Relaxed structures from a DFT study of an O vacancy near the interface of monoclinic HfO2(001) on amorphous SiO2

They can include metastable forms and reference structures, such as a clean host or a free molecule. Learned potentials proposed many of the starting structures, and made any amorphous part.

A periodic cell (Hf50O177Si39, charge -2), relaxed in HSE06:
266
Lattice="11.4649 0 0 0.1224 11.5557 0 0 0 26.6217" pbc="T T T"
O 10.511 1.845 0.132
O 0.533 4.101 0.08
O 2.889 8.66 0.125
O 7.947 8.834 0.115
O 3.471 11.343 0.104
O 1.181 6.757 0.222
O 6.197 4.17 0.319
O 2.798 2.32 0.524
O 9.643 5.326 0.526
O 0.6 9.334 0.543
O 7.478 0.259 0.664
Hf 5.706 11.424 0.715
O 5.447 7.032 0.815
Hf 3.535 6.8 1.014
Hf 10.007 9.04 1.003
Hf 0.801 2.26 1.252
Hf 7.782 4.507 1.282
Hf 4.763 3.212 1.41
Hf 9.142 0.814 1.453
Hf 0.147 5.615 1.615
Hf 2.432 10.129 1.587
Hf 6.832 8.007 1.71
O 1.219 0.346 1.79
O 8.334 2.705 1.828
O 3.642 4.904 1.765
O 5.872 9.75 1.9
O 10.637 7.375 2.01
O 5.502 1.468 2.369
O 10.15 10.714 2.414
O 7.769 6.191 2.485
O 0.935 3.805 2.559
O 3.314 8.391 2.596
O 8.633 8.7 2.735
O 10.844 1.778 2.753
O 6.324 4.041 2.838
O 1.732 6.306 2.802
O 3.89 10.996 2.793
O 3.587 2.882 3.244
O 8.194 0.602 3.343
O 10.373 5.16 3.261
O 1.278 9.777 3.287
O 5.931 7.622 3.53
Hf 0.239 0.038 3.682
Hf 7.178 2.334 3.734
Hf 2.656 4.645 3.716
Hf 9.516 7.007 3.744
Hf 4.867 9.387 3.784
Hf 4.004 1.083 4.069
Hf 8.682 10.322 4.147
Hf 10.889 3.384 4.197
Hf 6.351 5.712 4.215
Hf 1.804 7.967 4.164
O 1.966 0.828 4.412
O 8.883 3.123 4.492
O 4.351 5.436 4.474
O 6.674 10.091 4.466
O 11.257 7.608 4.558
O 5.905 1.348 5.059
O 1.347 3.684 5.103
O 8.257 5.966 5.137
O 10.575 10.598 5.058
O 3.68 8.296 5.18
O 11.18 1.504 5.329
O 6.634 3.813 5.393
O 2.104 6.13 5.402
O 8.982 8.419 5.377
O 4.403 10.767 5.363
O 3.634 2.071 5.917
O 1.394 9.016 5.923
O 10.54 4.367 6.022
O 8.316 11.234 6.009
O 5.991 6.603 6.07
Hf 1.625 1.779 6.301
Hf 8.506 4.071 6.399
Hf 3.962 6.399 6.401
Hf 10.877 8.68 6.357
Hf 6.3 10.993 6.35
Hf 9.931 0.468 6.745
Hf 5.366 2.777 6.768
Hf 0.815 5.144 6.81
Hf 7.732 7.374 6.833
Hf 3.132 9.704 6.786
O 8.863 2.183 7.023
O 2.164 11.493 7.049
O 4.383 4.558 7.124
O 6.704 9.13 7.088
O 11.345 6.927 7.212
O 6.241 1.068 7.693
O 1.679 3.4 7.7
O 10.915 10.306 7.659
O 8.616 5.678 7.781
O 4.029 7.999 7.777
O 0.126 1.349 7.9
O 7.026 3.664 8.001
O 2.494 5.974 8.02
O 9.378 8.231 8.045
O 4.807 10.554 7.954
O 2.038 9.355 8.521
O 9.009 0.193 8.65
O 4.306 2.467 8.557
O 11.354 4.896 8.667
O 6.693 7.066 8.686
Hf 1.085 11.167 8.901
Hf 7.979 1.916 8.978
Hf 3.355 4.251 8.981
Hf 5.685 8.836 8.963
Hf 10.285 6.592 9.11
Hf 0.191 2.986 9.328
Hf 4.728 0.646 9.357
O 9.622 3.009 9.433
Hf 9.434 9.848 9.426
Hf 7.151 5.234 9.464
Hf 2.508 7.604 9.491
O 2.708 0.289 9.693
O 7.412 9.601 9.677
O 5.112 4.937 9.845
O 0.549 7.241 9.964
O 11.312 10.195 10.244
O 6.62 0.854 10.271
O 2.089 3.223 10.299
O 0.429 1.128 10.448
O 8.977 5.59 10.415
O 4.452 7.757 10.407
O 5.144 10.239 10.532
O 7.348 3.363 10.565
O 2.842 5.648 10.605
O 9.766 8.046 10.772
O 4.367 1.603 11.13
O 2.146 8.896 11.115
O 11.306 3.867 11.235
O 8.998 10.823 11.205
Hf 2.294 1.226 11.539
Hf 9.255 3.571 11.53
O 6.724 6.103 11.508
Hf 4.74 5.933 11.616
Hf 7.073 10.429 11.624
Hf 10.461 0.357 11.774
Hf 0.171 8.425 11.781
Hf 6.287 2.15 11.885
Hf 1.59 4.605 12.004
Hf 3.876 9.499 11.953
Hf 8.462 6.991 12.325
O 7.483 8.682 12.317
O 3.006 11.165 12.38
O 5.115 3.822 12.532
O 1.483 6.909 12.534
O 2.588 2.897 12.832
O 11.14 10.12 12.797
O 7.188 0.566 12.916
O 0.606 0.713 13.019
O 7.906 2.871 13.033
O 9.396 4.98 13.019
O 4.022 7.709 13.009
O 5.468 10.449 13.099
O 3.315 5.385 13.201
O 10.508 7.141 13.197
Si 4.055 3.062 13.521
Si 8.54 1.409 13.644
O 4.806 1.558 13.649
O 0.506 4.82 13.624
Si 2.731 6.863 13.555
Si 10.61 5.612 13.895
O 1.571 9.509 14.079
Si 0.603 10.963 14.083
Si 5.047 -0.001 14.247
O 8.029 6.859 14.32
O 3.92 3.54 15.02
O 3.93 10.909 15.014
O 2.322 7.236 15.078
O 10.747 10.816 15.1
O 1.404 0.168 15.314
O 8.165 1.629 15.299
O 6.088 0.186 15.451
O 10.441 5.38 15.504
Si 1.57 8.63 15.451
O 8.919 8.952 15.658
Si 8.14 7.527 15.755
O 11.498 8.434 15.886
Si 10.346 9.587 16.026
Si 2.74 11.031 16.072
Si 6.88 1.349 16.228
O 6.677 7.775 16.389
O 5.946 2.683 16.483
Si 4.568 3.538 16.48
O 2.357 9.512 16.559
O 4.728 5.104 16.846
Si 10.177 5.745 17.045
O 8.864 6.671 16.967
O 3.147 0.287 17.363
O 3.431 2.926 17.448
O 4.485 7.675 17.645
O 10.304 10.072 17.559
O 7.167 0.739 17.718
O 11.453 6.536 17.66
Si 6 8.273 17.745
Si 4.098 6.122 17.932
O 6.253 9.855 17.856
O 2.51 5.97 18.087
Si 2.951 1.616 18.237
O 9.989 4.527 18.154
O 1.4 1.715 18.662
Si 7.004 11.023 18.688
Si 1.103 6.299 18.787
Si 10.041 10.468 19.073
O 6.567 7.662 19.156
O 4.817 5.689 19.318
O 8.44 10.586 19.325
O 10.694 0.287 19.405
O 3.905 1.548 19.526
Si 10.644 4.279 19.641
O 0.598 5.063 19.702
O 1.253 7.614 19.698
Si 0.313 1.4 19.813
O 5.964 11.323 19.897
O 10.916 2.741 20.019
Si 6.041 6.431 20.049
O 10.7 9.333 20.036
O 7.271 5.429 20.291
Si 0.691 8.843 20.547
O 1.798 10.036 20.463
Si 4.768 0.736 20.602
O 9.704 4.825 20.847
O 1.139 0.929 21.15
O 5.702 1.773 21.407
Si 8.251 4.994 21.495
O 5.434 6.853 21.503
O 3.768 11.516 21.516
Si 2.171 11.188 21.552
O 5.163 4.232 22.01
O 7.674 3.576 22.094
O 0.556 8.426 22.11
Si 6.166 3 22.321
Si 5.013 5.737 22.595
O 8.259 6.176 22.631
O 1.71 10.594 23.009
O 3.534 5.88 23.165
Si 0.752 9.326 23.434
O 6.015 2.429 23.838
O 6.008 5.864 23.861
Si 7.412 6.622 23.96
O 10.782 9.822 23.96
O 7.142 8.185 24.242
O 10.147 0.709 24.354
O 11.236 2.996 24.45
O 1.737 4.648 24.399
O 8.294 10.421 24.51
O 3.521 1.45 24.604
Si 3.233 5.185 24.608
O 1.354 8.436 24.634
O 10.753 5.525 24.774
Si 9.82 10.773 24.821
Si 4.811 2.43 24.898
O 4.182 3.906 24.928
Si 0.348 4.365 25.095
Si 11.104 1.62 25.238
O 8.194 6.043 25.252
Si 7.289 9.419 25.308
O 1.141 1.084 25.689
O 5.966 10.213 25.731
O 3.452 6.211 25.77
Si 9.711 6.239 25.78
Si 2.774 1.112 26.005
O 10.159 7.745 26.017
Si 1.391 8.242 26.231
O 5.237 1.845 26.364
O 9.987 10.77 26.431

A periodic cell (Hf100O355Si78, charge +2), relaxed in HSE06:
533
Lattice="11.5873 11.5557 0 -11.3424 11.5557 0 0 0 26.6217" pbc="T T T"
O 0.537 4.076 0.044
O 0.663 15.633 0.048
O -0.97 1.825 0.091
O 2.893 8.644 0.104
O -3.515 8.84 0.104
O 7.947 8.855 0.127
O -8.007 11.319 0.092
O 3.456 11.322 0.107
O -0.843 13.386 0.105
O 3.003 20.196 0.069
O 1.203 6.73 0.231
O 1.313 18.284 0.212
O -5.213 15.701 0.316
O 6.254 15.706 0.304
O -1.819 5.282 0.541
O 0.598 9.3 0.519
O -8.562 13.847 0.511
O 2.905 13.849 0.516
O 0.715 20.851 0.495
Hf -5.767 11.404 0.643
O -3.881 11.823 0.611
O 7.578 11.819 0.607
O -1.697 16.832 0.554
O -6.002 7.016 0.744
Hf 5.689 11.408 0.667
O 5.478 7.014 0.754
Hf 3.569 6.78 0.927
Hf 3.675 18.335 0.914
Hf -1.462 9.013 0.967
Hf -1.339 20.568 0.967
Hf 0.78 2.231 1.208
Hf -3.723 4.49 1.228
Hf 0.907 13.783 1.218
Hf -3.605 16.05 1.243
Hf 9.242 12.35 1.39
Hf -2.218 12.351 1.404
Hf -6.638 14.742 1.386
Hf 4.83 14.746 1.381
Hf -9.063 10.092 1.533
Hf 0.129 5.581 1.58
Hf 2.403 10.095 1.56
Hf 0.246 17.138 1.579
Hf -4.646 8.001 1.662
Hf 6.823 8.004 1.686
O 3.606 4.91 1.767
O -10.151 11.868 1.774
O 1.315 11.868 1.795
O -3.041 14.249 1.822
O 8.42 14.245 1.807
O 3.722 16.463 1.757
O -5.625 9.738 1.876
O 5.84 9.737 1.895
O -0.834 7.354 2.011
O -0.717 18.906 2.014
O -1.345 10.693 2.405
O 10.115 10.694 2.389
O -5.882 13.006 2.368
O 5.579 13.007 2.363
O 0.898 3.772 2.537
O -3.73 6.168 2.45
O -8.192 8.353 2.55
O 1.018 15.328 2.543
O -3.604 17.724 2.469
O 3.275 8.347 2.578
O -0.651 1.744 2.73
O -2.855 8.671 2.718
O 8.614 8.665 2.741
O -0.526 13.297 2.747
O -7.633 10.954 2.796
O 3.837 10.956 2.808
O -5.047 15.579 2.834
O 6.415 15.577 2.818
O 1.775 17.822 2.834
O 1.649 6.261 2.852
O -1.151 5.115 3.225
O -7.822 14.402 3.22
O 3.643 14.403 3.227
O -1.019 16.67 3.245
O 1.35 21.285 3.248
O 1.235 9.73 3.279
O -3.209 12.113 3.282
O 8.25 12.112 3.272
O -5.586 7.583 3.479
O 5.878 7.58 3.497
Hf -11.137 11.55 3.632
Hf 2.612 4.618 3.693
Hf -1.979 6.966 3.694
Hf -6.638 9.348 3.731
Hf 0.325 11.546 3.657
Hf -4.211 13.843 3.679
Hf 7.249 13.843 3.671
Hf 2.723 16.17 3.683
Hf -1.853 18.518 3.713
Hf 4.82 9.343 3.753
Hf -7.384 12.606 4.018
Hf 4.073 12.608 4.03
Hf -0.622 3.356 4.138
Hf -5.161 5.689 4.149
Hf 1.759 7.925 4.132
Hf -2.809 10.302 4.093
Hf 8.651 10.309 4.091
Hf 1.875 19.49 4.106
Hf -0.498 14.901 4.152
Hf -5.036 17.246 4.174
O -9.42 12.329 4.42
O 2.041 12.334 4.434
O -2.626 3.032 4.505
O 4.311 5.388 4.491
O -4.822 10.039 4.456
O 6.641 10.027 4.469
O -2.5 14.574 4.527
O 4.429 16.939 4.471
O -0.254 7.55 4.579
O -0.129 19.124 4.576
O 10.527 10.565 5.039
O -5.495 12.868 5.047
O 5.961 12.873 5.035
O 1.287 3.637 5.099
O -3.269 5.931 5.104
O -7.844 8.25 5.14
O -0.938 10.551 5.06
O 1.408 15.187 5.11
O -3.14 17.487 5.124
O 3.625 8.248 5.17
O -0.324 1.477 5.333
O 2.055 6.072 5.432
O -2.53 8.382 5.37
O -7.095 10.72 5.354
O 4.361 10.715 5.366
O -0.204 13.021 5.363
O -4.752 15.329 5.399
O 6.705 15.331 5.38
O 2.168 17.623 5.414
O -2.391 19.941 5.415
O -0.988 4.394 5.941
O 1.344 8.969 5.931
O -3.2 11.309 5.933
O 8.261 11.322 5.912
O -7.764 13.611 5.885
O 3.694 13.597 5.912
O 1.469 20.552 5.898
O -5.527 6.585 6.032
O -0.866 15.932 5.96
O 5.947 6.594 6.062
Hf 1.583 1.748 6.266
Hf -3.001 4.063 6.324
Hf -0.627 8.609 6.333
Hf -5.194 10.965 6.289
Hf 6.264 10.967 6.29
Hf 1.699 13.275 6.297
Hf -2.875 15.604 6.341
Hf 4.04 17.898 6.338
Hf -0.491 20.174 6.346
Hf 3.916 6.351 6.379
Hf -8.373 9.664 6.714
Hf -1.461 11.984 6.722
Hf 10.009 11.997 6.676
Hf -6.046 14.297 6.711
Hf 5.416 14.307 6.705
Hf 0.749 5.062 6.778
Hf -3.785 7.343 6.764
Hf 3.08 9.654 6.753
Hf 0.871 16.599 6.769
Hf -3.659 18.904 6.797
O 4.343 4.517 7.145
O -4.796 9.109 7.076
O 6.71 9.135 7.115
O 2.101 11.438 7.078
O -9.316 11.469 7.073
O 9.076 13.815 7.143
O -2.363 13.811 7.193
O 4.454 16.083 7.151
O -0.067 18.387 7.226
O -0.161 6.851 7.253
O -0.503 21.858 7.639
O 1.62 3.352 7.711
O -7.496 7.955 7.734
O -0.614 10.273 7.665
O -5.145 12.602 7.691
O 6.296 12.615 7.662
O 1.741 14.898 7.734
O -2.932 5.657 7.759
O 3.976 7.957 7.771
O -2.796 17.204 7.769
O 4.761 10.521 7.945
O 0.082 1.278 7.95
O -2.127 8.171 8.023
O -6.699 10.52 7.96
O 0.192 12.832 8.002
O -4.345 15.16 8.008
O 7.099 15.191 7.987
O 2.543 17.458 8.02
O 2.429 5.901 8.055
O -1.992 19.738 8.129
O 1.984 9.29 8.536
O -2.529 11.648 8.534
O 8.889 11.663 8.477
O -7.116 13.954 8.519
O 2.089 20.849 8.455
O -0.361 4.681 8.602
O 4.368 13.984 8.552
O -0.218 16.235 8.636
O -4.856 7.021 8.659
O 6.647 7.042 8.687
Hf -5.82 8.794 8.908
Hf 5.641 8.809 8.932
Hf -10.371 11.12 8.862
Hf 1.045 11.091 8.922
Hf -3.451 13.429 8.94
Hf 7.976 13.452 8.885
Hf 3.283 4.185 8.965
Hf 3.395 15.737 8.963
Hf -1.27 6.486 9.059
Hf -1.113 18.034 9.069
Hf -2.047 9.818 9.313
Hf 9.318 9.925 9.296
Hf 4.777 12.147 9.296
Hf -6.64 12.163 9.304
Hf 2.598 19.08 9.337
Hf 0.111 2.874 9.361
Hf -4.427 5.206 9.419
Hf 0.24 14.411 9.412
Hf -4.293 16.74 9.39
Hf 2.457 7.54 9.45
O -4.065 9.5 9.643
O 7.375 9.547 9.722
O -8.623 11.739 9.745
O 2.779 11.809 9.691
O -6.288 16.478 9.813
O 0.632 18.736 9.844
O -1.879 2.399 9.889
O 0.498 7.039 9.946
O 5.141 16.46 9.879
O -1.759 13.995 10.006
O -0.21 10.041 10.242
O -0.131 21.667 10.191
O 1.965 3.146 10.302
O -4.747 12.418 10.308
O 6.668 12.4 10.257
O 2.094 14.702 10.338
O -2.57 5.349 10.364
O -7.114 7.727 10.351
O 4.4 7.741 10.38
O -2.443 16.926 10.372
O 0.462 0.964 10.55
O 5.107 10.218 10.524
O 7.387 14.851 10.517
O -6.295 10.195 10.565
O 0.507 12.505 10.63
O -4.08 14.901 10.595
O 2.842 17.168 10.64
O 2.806 5.567 10.659
O -1.822 7.873 10.763
O -7.045 13.266 11.044
O -1.59 19.291 11.005
O 2.197 20.5 10.972
O -2.493 10.909 11.065
O 8.955 10.956 11.117
O 4.395 13.147 11.098
O -0.28 3.872 11.222
O 2.1 8.746 11.156
O -0.132 15.464 11.271
O -4.816 6.126 11.543
Hf -4.345 10.409 11.466
O -4.659 17.688 11.513
Hf -2.316 3.642 11.554
Hf 4.68 5.933 11.579
Hf 7.022 10.486 11.586
Hf 2.385 12.705 11.562
Hf -8.996 12.773 11.563
Hf -2.178 15.297 11.575
Hf 4.759 17.488 11.621
Hf 0.276 19.985 11.56
Hf 0.099 8.158 11.733
Hf -7.731 9.447 11.797
Hf 10.723 11.566 11.844
Hf 6.202 13.757 11.796
Hf 3.847 9.413 11.92
Hf -5.288 13.749 11.88
Hf 1.463 4.569 12.005
Hf -0.766 11.397 12
Hf 1.661 16.071 12.034
O 7.416 8.763 12.341
O 2.986 11.074 12.346
Hf -3.114 7.043 12.423
O -4.132 8.749 12.402
O -8.172 11.206 12.42
Hf -3.05 18.594 12.351
O 5.048 15.407 12.517
O -6.269 15.554 12.482
O 1.469 6.771 12.636
O 1.32 18.691 12.745
O -0.375 21.407 12.737
O 2.554 2.967 12.826
O -0.455 9.7 12.795
O 9.757 13.18 12.824
O -5.238 11.681 12.859
O 7.306 12.231 12.872
O 2.626 14.399 12.872
O 4.004 7.594 12.984
O -7.594 7.785 12.959
O -3.553 14.237 13.001
O 7.714 14.615 13.01
O -1.83 16.821 13.016
O -2.206 4.95 13.069
O 5.444 10.501 13.091
O -10.549 12.15 13.067
O -0.998 7.008 13.175
O 0.798 12.169 13.213
O 3.251 17.049 13.192
O -2.079 12.182 13.349
O 3.28 5.274 13.352
O 0.384 4.687 13.634
Si 2.725 6.804 13.644
O 4.869 13.118 13.642
Si 8.353 13.263 13.642
Si 4.084 14.598 13.573
Si -7.42 15.053 13.587
Si 2.695 18.525 13.596
O -6.556 13.517 13.676
O 0.683 16.322 13.743
O -1.231 14.552 13.768
Si -0.945 5.521 13.939
Si -2.486 13.535 14.065
Si -0.834 16.108 14.145
Si -6.038 12.064 14.229
O 1.837 21.344 14.231
O 1.664 9.814 14.322
Si 5.186 11.574 14.276
O -3.029 18.646 14.334
O -3.364 6.983 14.398
Si -10.443 11.285 14.424
Si 0.914 11.281 14.557
O -7.1 11.065 14.89
O 3.967 15.116 15.048
O 2.375 7.391 15.102
O 2.506 18.975 15.136
O 4.021 10.949 15.159
O 11.046 11.084 15.156
O -7.481 15.2 15.166
O -0.523 11.001 15.256
O 8.334 13.278 15.259
O 6.313 11.829 15.387
O -4.966 12.233 15.385
O -1.125 5.289 15.531
O -9.448 12.022 15.478
Si 1.67 8.782 15.585
O -2.416 9.12 15.605
O -2.939 13.65 15.623
Si 1.955 20.428 15.591
O -2.078 20.677 15.622
O 1.795 12.009 15.719
O -1.06 16.322 15.714
Si -3.161 7.683 15.825
Si -2.857 19.255 15.8
O 0.132 8.575 15.992
Si -1.02 9.724 16.116
Si -8.182 11.217 16.103
Si -0.759 21.424 16.143
Si 7.025 13 16.23
O 0.485 20.369 16.236
Si 2.984 11.109 16.372
Si -4.324 13.272 16.422
O 6.115 14.346 16.362
O -4.608 7.877 16.485
O 7.05 7.867 16.505
O -8.618 9.714 16.54
Si 4.721 15.184 16.471
O -5.287 14.57 16.583
Si -6.735 15.317 16.578
O 2.474 9.601 16.742
O 4.881 16.761 16.745
O 4.765 5.348 16.775
O -2.038 18.351 16.876
O -2.333 6.893 17.001
Si -1.152 5.794 17.069
Si -0.999 17.149 17.111
O -7.63 12.078 17.338
O 0.285 6.428 17.449
O 0.461 17.776 17.409
O 3.696 14.537 17.521
O -1.144 10.181 17.639
O 10.283 10.473 17.58
O 3.596 11.888 17.63
O -7.764 14.688 17.644
O -6.805 7.757 17.698
O 4.759 7.85 17.664
O 7.338 12.447 17.709
Si -5.302 8.387 17.832
Si 6.291 8.378 17.823
O -5.057 9.982 17.846
O 6.519 9.962 17.848
O -4.165 12.506 17.831
Si 4.297 6.325 17.974
Si 4.425 17.746 17.954
O 2.729 6.219 18.232
O -1.384 4.685 18.266
Si -8.141 13.277 18.324
O 2.871 17.595 18.283
Si 3.25 13.276 18.409
O -1.325 16.202 18.402
O -9.716 13.119 18.623
Si -4.399 11.163 18.746
Si 7.092 11.185 18.728
O 1.678 13.312 18.733
Si 1.369 17.885 18.747
Si 1.233 6.453 18.75
O 5.108 5.768 19.25
O -4.736 7.796 19.245
Si -1.364 10.65 19.152
Si 10.1 10.718 19.152
O 5.304 17.219 19.197
O 6.8 7.773 19.253
O -2.957 10.806 19.386
O 8.513 10.867 19.439
O -0.548 12.013 19.4
O 1.167 7.859 19.504
O 10.916 12.045 19.514
O 1.29 19.329 19.452
Si -0.644 4.421 19.72
O -7.305 13.218 19.68
O 4.136 13.336 19.738
Si 0.539 1.49 19.836
O 0.707 5.313 19.758
O 5.946 11.411 19.835
Si -0.565 15.952 19.842
O 0.82 16.788 19.799
O -5.478 11.337 19.926
Si 0.576 13.052 19.896
O -0.174 2.913 19.971
O -0.605 21.054 19.998
Si -5.208 6.483 20.067
Si 6.258 6.504 20.101
O -0.219 14.419 20.142
O -0.744 9.545 20.154
O -3.95 5.536 20.354
O -9.601 10.093 20.438
O -3.861 17.061 20.38
Si 0.722 8.978 20.543
O 1.874 10.127 20.487
Si 0.842 20.486 20.464
Si -6.48 12.311 20.716
Si 4.98 12.362 20.702
O -1.587 4.802 20.981
O -1.472 16.43 21.088
O 1.359 12.542 21.235
O -10.028 12.554 21.186
O -5.965 6.821 21.468
O 5.533 6.853 21.518
O -5.481 13.275 21.524
O 6.028 13.259 21.525
Si -3.055 5.013 21.589
Si -9.208 11.197 21.578
Si 2.256 11.231 21.619
O -7.605 11.498 21.582
O 3.855 11.555 21.576
Si -2.968 16.58 21.637
O 5.384 15.744 21.954
O -6.083 15.769 21.969
O 0.713 19.992 22.009
O 0.638 8.447 22.073
O -3.572 15.153 22.179
O 7.907 15.159 22.155
Si -5.077 14.566 22.378
Si 6.409 14.562 22.373
Si 5.186 17.244 22.538
Si 5.059 5.709 22.564
O -3.095 6.168 22.748
O -3.028 17.738 22.785
O -9.731 10.567 22.999
O 3.557 5.825 23.083
O 1.771 10.593 23.052
O 3.69 17.366 23.074
Si 0.799 9.316 23.425
Si 0.882 20.848 23.374
O -5.438 5.813 23.831
O -5.288 14.045 23.906
O 6.186 14.048 23.904
O -5.352 17.371 23.883
O -0.554 21.339 23.914
Si -4.05 6.582 24.005
O -0.64 9.801 23.957
Si -3.966 18.143 24.055
O 1.698 4.707 24.348
O -4.333 8.145 24.258
O 7.103 8.149 24.301
O -1.192 12.241 24.331
O 10.277 12.228 24.316
O 1.814 16.275 24.344
O -0.206 2.965 24.408
O -0.075 14.522 24.414
Si 3.216 5.179 24.538
O -3.15 10.382 24.48
O 8.297 10.385 24.485
Si 3.339 16.73 24.528
O 1.365 8.384 24.614
O -7.812 12.976 24.584
O 3.656 12.971 24.588
O 1.452 19.928 24.577
O -0.774 5.472 24.764
Si -1.627 10.746 24.793
Si 9.828 10.736 24.777
O -0.668 17.019 24.771
Si -6.545 13.987 24.893
Si 4.926 13.984 24.889
O -7.229 15.436 24.924
O 4.235 15.431 24.914
Si 0.334 4.347 25.055
Si 0.455 15.907 25.06
Si -0.362 1.593 25.195
Si -0.236 13.156 25.207
Si -4.167 9.401 25.278
Si 7.285 9.413 25.304
O -3.334 6.011 25.352
O -3.232 17.561 25.387
O 3.46 6.218 25.694
O -5.495 10.195 25.694
O 5.955 10.202 25.716
O -10.208 12.619 25.682
O 1.259 12.619 25.694
O 3.584 17.772 25.68
Si -1.783 6.191 25.79
Si -1.672 17.74 25.801
O -1.317 7.695 26.022
Si -8.573 12.643 25.977
Si 2.896 12.643 25.983
O -1.21 19.246 26.022
Si 1.397 8.207 26.207
Si 1.506 19.758 26.175
O 9.987 10.741 26.397
O -1.48 10.751 26.415
O -6.142 13.379 26.365
O 5.324 13.383 26.365
